Relaxed structures from a DFT study of a neutral C atom on P's site in H-covered GaP(001)-2×2

They can include metastable forms and reference structures, such as a clean host or a free molecule. Learned potentials proposed many of the starting structures, and made any amorphous part.

A slab (CGa56H16P63), relaxed in r2SCAN+rVV10 with the first 28 atoms held:
136
Lattice="10.8736 0 0 0 10.8736 0 0 0 32.5" pbc="T T F"
H 0.59 0.59 6
H 6.027 0.59 6
H 2.128 2.128 6
H 7.565 2.128 6
H 4.846 4.846 6
H 10.283 4.846 6
H 0.59 6.027 6
H 6.027 6.027 6
H 2.128 7.565 6
H 7.565 7.565 6
H 4.846 10.283 6
H 10.283 10.283 6
P 1.359 1.359 6.929
P 6.796 1.359 6.929
P 4.078 4.078 6.929
P 9.514 4.078 6.929
P 1.359 6.796 6.929
P 6.796 6.796 6.929
P 4.078 9.514 6.929
P 9.514 9.514 6.929
Ga 2.718 0 8.288
Ga 8.155 0 8.288
Ga 0 2.718 8.288
Ga 5.437 2.718 8.288
Ga 2.718 5.437 8.288
Ga 8.155 5.437 8.288
Ga 0 8.155 8.288
Ga 5.437 8.155 8.288
P 4.07 1.389 9.646
P 9.51 1.39 9.646
P 1.387 4.072 9.644
P 6.827 4.074 9.646
P 4.071 6.83 9.644
P 9.509 6.824 9.644
P 1.393 9.508 9.644
P 6.826 9.507 9.646
Ga 0.032 0.026 10.985
Ga 5.464 0.027 10.988
Ga 2.76 2.766 11.032
Ga 8.202 2.765 11.035
Ga 0.02 5.456 10.988
Ga 5.463 5.469 10.985
Ga 2.773 8.21 11.035
Ga 8.203 8.197 11.032
P 1.389 6.826 12.346
P 1.389 1.389 12.366
P 6.826 1.389 12.357
P 4.122 4.122 12.364
P 9.555 4.118 12.386
P 6.826 6.826 12.366
P 4.127 9.564 12.386
P 9.559 9.559 12.364
Ga 8.195 0.028 13.726
Ga 2.773 0.055 13.745
Ga 0.013 2.731 13.745
Ga 5.464 2.758 13.726
Ga 2.752 5.471 13.711
Ga 8.169 5.45 13.745
Ga 0.034 8.189 13.711
Ga 5.491 8.21 13.745
P 4.151 1.396 15.114
P 9.506 1.395 15.114
P 1.405 4.096 15.063
P 6.832 4.069 15.112
P 4.124 6.824 15.065
P 9.532 6.841 15.065
P 1.387 9.561 15.063
P 6.833 9.588 15.112
Ga 0.017 0.029 16.437
Ga 2.768 2.756 16.442
Ga 0.008 5.443 16.378
Ga 5.467 5.452 16.437
Ga 2.777 8.215 16.383
Ga 8.191 8.206 16.442
Ga 5.661 0.222 16.561
Ga 7.998 2.563 16.564
C 6.829 1.392 17.721
P 9.499 4.063 17.693
P 1.392 6.829 17.701
P 4.161 9.597 17.693
P 1.392 1.392 17.807
P 4.157 4.067 17.822
P 6.829 6.829 17.807
P 9.504 9.594 17.822
Ga 7.977 0.25 18.914
Ga 5.682 2.535 18.914
Ga 10.853 2.787 19.1
Ga 8.23 5.422 19.1
Ga 2.737 5.49 19.087
Ga 0.048 8.168 19.087
Ga 5.428 8.236 19.1
Ga 2.806 10.871 19.1
P 4.217 1.348 20.414
P 9.441 1.437 20.413
P 6.872 4.007 20.398
P 1.342 4.165 20.442
P 1.444 9.493 20.442
P 6.787 9.651 20.398
P 9.605 6.776 20.458
P 4.053 6.883 20.458
Ga 0.007 0.035 21.603
Ga 2.779 2.75 21.603
Ga 5.48 5.434 21.602
Ga 8.179 8.225 21.603
Ga 5.479 0.021 21.927
Ga 8.181 2.765 21.927
Ga 0.048 5.463 21.947
Ga 2.739 8.196 21.948
P 1.393 1.393 22.891
P 4.115 4.108 22.925
P 6.829 6.83 22.889
P 9.545 9.551 22.925
P 6.83 1.393 23.382
P 9.548 4.112 23.381
P 1.393 6.83 23.397
P 4.112 9.548 23.382
Ga 2.681 0.253 24.478
Ga 0.106 2.534 24.478
Ga 5.256 2.811 24.497
Ga 2.976 5.405 24.499
Ga 8.125 5.699 24.477
Ga 5.536 7.962 24.477
Ga 10.685 8.255 24.499
Ga 8.405 10.85 24.497
P 2.031 3.473 25.62
P 6.2 4.749 25.616
P 7.461 8.911 25.616
P 0.757 10.188 25.62
P 10.072 0.883 25.925
P 3.589 1.904 25.925
P 4.637 6.313 25.93
P 9.024 7.348 25.93
H 6.553 4.426 26.947
H 7.109 9.236 26.947
H 1.687 3.802 26.952
H 1.102 9.86 26.952

A slab (CGa56H16P63), relaxed in r2SCAN+rVV10 with the first 28 atoms held:
136
Lattice="10.8736 0 0 0 10.8736 0 0 0 32.5" pbc="T T F"
H 0.59 0.59 6
H 6.027 0.59 6
H 2.128 2.128 6
H 7.565 2.128 6
H 4.846 4.846 6
H 10.283 4.846 6
H 0.59 6.027 6
H 6.027 6.027 6
H 2.128 7.565 6
H 7.565 7.565 6
H 4.846 10.283 6
H 10.283 10.283 6
P 1.359 1.359 6.929
P 6.796 1.359 6.929
P 4.078 4.078 6.929
P 9.514 4.078 6.929
P 1.359 6.796 6.929
P 6.796 6.796 6.929
P 4.078 9.514 6.929
P 9.514 9.514 6.929
Ga 2.718 0 8.288
Ga 8.155 0 8.288
Ga 0 2.718 8.288
Ga 5.437 2.718 8.288
Ga 2.718 5.437 8.288
Ga 8.155 5.437 8.288
Ga 0 8.155 8.288
Ga 5.437 8.155 8.288
P 4.076 1.389 9.641
P 9.507 1.392 9.638
P 6.828 4.071 9.641
P 4.071 6.827 9.638
P 9.509 6.822 9.641
P 1.39 9.507 9.636
P 1.388 4.075 9.66
P 6.823 9.512 9.66
Ga 0.021 0.019 10.966
Ga 5.467 0.05 11.008
Ga 2.792 2.774 11.037
Ga 8.204 2.762 11.036
Ga 10.865 5.449 11.007
Ga 5.454 5.46 10.979
Ga 2.764 8.203 11.024
Ga 8.191 8.172 11.038
P 1.388 1.389 12.319
P 1.383 6.821 12.339
P 9.551 9.554 12.349
P 6.812 1.438 12.386
P 4.168 4.108 12.392
P 9.506 4.131 12.415
P 6.835 6.772 12.365
P 4.122 9.559 12.37
Ga 8.187 0.044 13.687
Ga 2.757 0.066 13.697
Ga 0.024 2.732 13.686
Ga 2.765 5.465 13.685
Ga 0.002 8.164 13.696
Ga 5.477 8.156 13.686
Ga 5.647 2.94 13.871
Ga 7.983 5.291 13.87
P 4.141 1.452 15.023
P 1.403 4.093 15.036
C 6.818 4.116 15.036
P 9.482 6.793 15.022
P 6.84 9.53 15.037
P 1.378 9.555 15.034
P 9.504 1.43 15.055
P 4.164 6.769 15.05
Ga 7.997 2.935 16.169
Ga 5.653 5.273 16.221
Ga 5.462 0.042 16.343
Ga 0.01 5.462 16.342
Ga 2.769 8.163 16.335
Ga 0.003 0.048 16.401
Ga 2.763 2.746 16.418
Ga 8.186 8.169 16.418
P 6.836 1.436 17.634
P 9.494 4.093 17.637
P 4.16 4.117 17.734
P 1.389 6.821 17.675
P 6.813 6.77 17.731
P 4.108 9.54 17.679
P 1.385 1.387 17.778
P 9.543 9.545 17.782
Ga 8.144 0.097 19.044
Ga 10.833 2.783 19.044
Ga 2.746 5.496 19.041
Ga 5.434 8.181 19.042
Ga 5.496 2.701 19.063
Ga 8.225 5.434 19.063
Ga 0.066 8.143 19.077
Ga 2.783 10.864 19.077
P 4.163 1.327 20.442
P 9.481 1.447 20.441
P 6.88 4.048 20.425
P 1.333 4.159 20.393
P 9.601 6.765 20.442
P 4.051 6.877 20.439
P 1.443 9.485 20.436
P 6.769 9.595 20.393
Ga 0.028 0.026 21.625
Ga 2.733 2.751 21.612
Ga 5.472 5.456 21.623
Ga 8.177 8.196 21.612
Ga 5.478 0.006 21.927
Ga 8.171 2.758 21.939
Ga 0.049 5.451 21.927
Ga 2.742 8.188 21.94
P 1.385 1.39 22.917
P 4.099 4.103 22.913
P 6.825 6.83 22.912
P 9.539 9.543 22.918
P 6.823 1.38 23.375
P 9.549 4.106 23.375
P 1.39 6.82 23.38
P 4.109 9.54 23.38
Ga 2.683 0.248 24.491
Ga 0.094 2.528 24.498
Ga 5.243 2.807 24.486
Ga 2.967 5.396 24.497
Ga 8.123 5.687 24.486
Ga 5.533 7.963 24.497
Ga 10.683 8.247 24.491
Ga 8.402 10.836 24.498
P 2.024 3.469 25.621
P 6.195 4.735 25.606
P 7.461 8.906 25.621
P 0.755 10.175 25.614
P 10.062 0.868 25.928
P 3.59 1.902 25.926
P 4.629 6.3 25.925
P 9.028 7.339 25.926
H 6.535 4.396 26.936
H 1.093 9.838 26.945
H 1.691 3.805 26.954
H 7.127 9.24 26.954

A slab (CGa56H16P63), relaxed in r2SCAN+rVV10 with the first 28 atoms held:
136
Lattice="10.8736 0 0 0 10.8736 0 0 0 32.5" pbc="T T F"
H 0.59 0.59 6
H 6.027 0.59 6
H 2.128 2.128 6
H 7.565 2.128 6
H 4.846 4.846 6
H 10.283 4.846 6
H 0.59 6.027 6
H 6.027 6.027 6
H 2.128 7.565 6
H 7.565 7.565 6
H 4.846 10.283 6
H 10.283 10.283 6
P 1.359 1.359 6.929
P 6.796 1.359 6.929
P 4.078 4.078 6.929
P 9.514 4.078 6.929
P 1.359 6.796 6.929
P 6.796 6.796 6.929
P 4.078 9.514 6.929
P 9.514 9.514 6.929
Ga 2.718 0 8.288
Ga 8.155 0 8.288
Ga 0 2.718 8.288
Ga 5.437 2.718 8.288
Ga 2.718 5.437 8.288
Ga 8.155 5.437 8.288
Ga 0 8.155 8.288
Ga 5.437 8.155 8.288
P 9.508 1.39 9.636
P 1.389 4.076 9.641
P 6.827 4.071 9.638
P 4.071 6.827 9.641
P 1.392 9.507 9.638
P 6.822 9.509 9.641
P 4.075 1.388 9.66
P 9.512 6.823 9.66
Ga 0.02 0.02 10.966
Ga 2.774 2.793 11.037
Ga 8.203 2.764 11.024
Ga 0.051 5.467 11.008
Ga 5.461 5.454 10.979
Ga 2.762 8.204 11.036
Ga 8.172 8.191 11.038
Ga 5.449 10.865 11.007
P 1.39 1.388 12.319
P 6.821 1.383 12.339
P 9.554 9.551 12.349
P 9.559 4.122 12.37
P 4.108 4.168 12.392
P 1.438 6.811 12.386
P 6.772 6.835 12.365
P 4.131 9.506 12.415
Ga 2.734 0.025 13.686
Ga 8.165 0.003 13.696
Ga 0.066 2.757 13.697
Ga 5.465 2.764 13.685
Ga 8.156 5.477 13.686
Ga 0.044 8.187 13.688
Ga 2.941 5.648 13.871
Ga 5.291 7.983 13.87
P 4.093 1.403 15.038
P 9.556 1.378 15.035
P 1.452 4.141 15.021
P 6.769 4.164 15.049
C 4.116 6.818 15.037
P 9.53 6.84 15.039
P 6.793 9.482 15.02
P 1.431 9.504 15.053
Ga 5.275 5.651 16.22
Ga 2.935 7.998 16.168
Ga 5.464 0.009 16.343
Ga 8.162 2.77 16.335
Ga 0.043 5.461 16.343
Ga 0.05 0.002 16.401
Ga 2.744 2.765 16.418
Ga 8.168 8.188 16.418
P 1.437 6.836 17.634
P 4.093 9.493 17.637
P 6.822 1.389 17.675
P 9.541 4.108 17.679
P 4.117 4.16 17.733
P 6.77 6.813 17.73
P 1.387 1.384 17.778
P 9.545 9.543 17.782
Ga 5.491 2.74 19.041
Ga 8.187 5.439 19.042
Ga 0.092 8.138 19.043
Ga 2.789 10.838 19.044
Ga 8.15 0.071 19.077
Ga 10.859 2.777 19.078
Ga 2.708 5.501 19.063
Ga 5.428 8.219 19.063
P 4.163 1.33 20.407
P 6.874 4.054 20.424
P 1.331 4.16 20.428
P 9.599 6.766 20.408
P 4.046 6.883 20.441
P 1.445 9.484 20.426
P 6.769 9.597 20.428
P 9.483 1.446 20.451
Ga 0.035 0.02 21.625
Ga 2.744 2.741 21.612
Ga 5.465 5.464 21.624
Ga 8.188 8.185 21.612
Ga 5.472 0.028 21.927
Ga 8.168 2.762 21.941
Ga 0.027 5.457 21.927
Ga 2.739 8.191 21.94
P 1.39 1.385 22.918
P 4.104 4.098 22.914
P 6.83 6.825 22.913
P 9.544 9.538 22.918
P 6.82 1.389 23.38
P 9.54 4.109 23.38
P 1.38 6.823 23.375
P 4.106 9.549 23.376
Ga 2.683 0.249 24.499
Ga 0.094 2.53 24.491
Ga 5.244 2.813 24.498
Ga 2.961 5.397 24.486
Ga 8.117 5.687 24.497
Ga 5.533 7.97 24.486
Ga 10.683 8.248 24.499
Ga 8.401 10.836 24.491
P 2.02 3.473 25.617
P 6.186 4.744 25.616
P 7.457 8.91 25.618
P 0.753 10.178 25.619
P 10.059 0.872 25.922
P 3.586 1.907 25.931
P 4.619 6.311 25.914
P 9.023 7.344 25.931
H 1.682 3.812 26.948
H 6.519 4.413 26.95
H 7.119 9.249 26.948
H 1.086 9.845 26.952
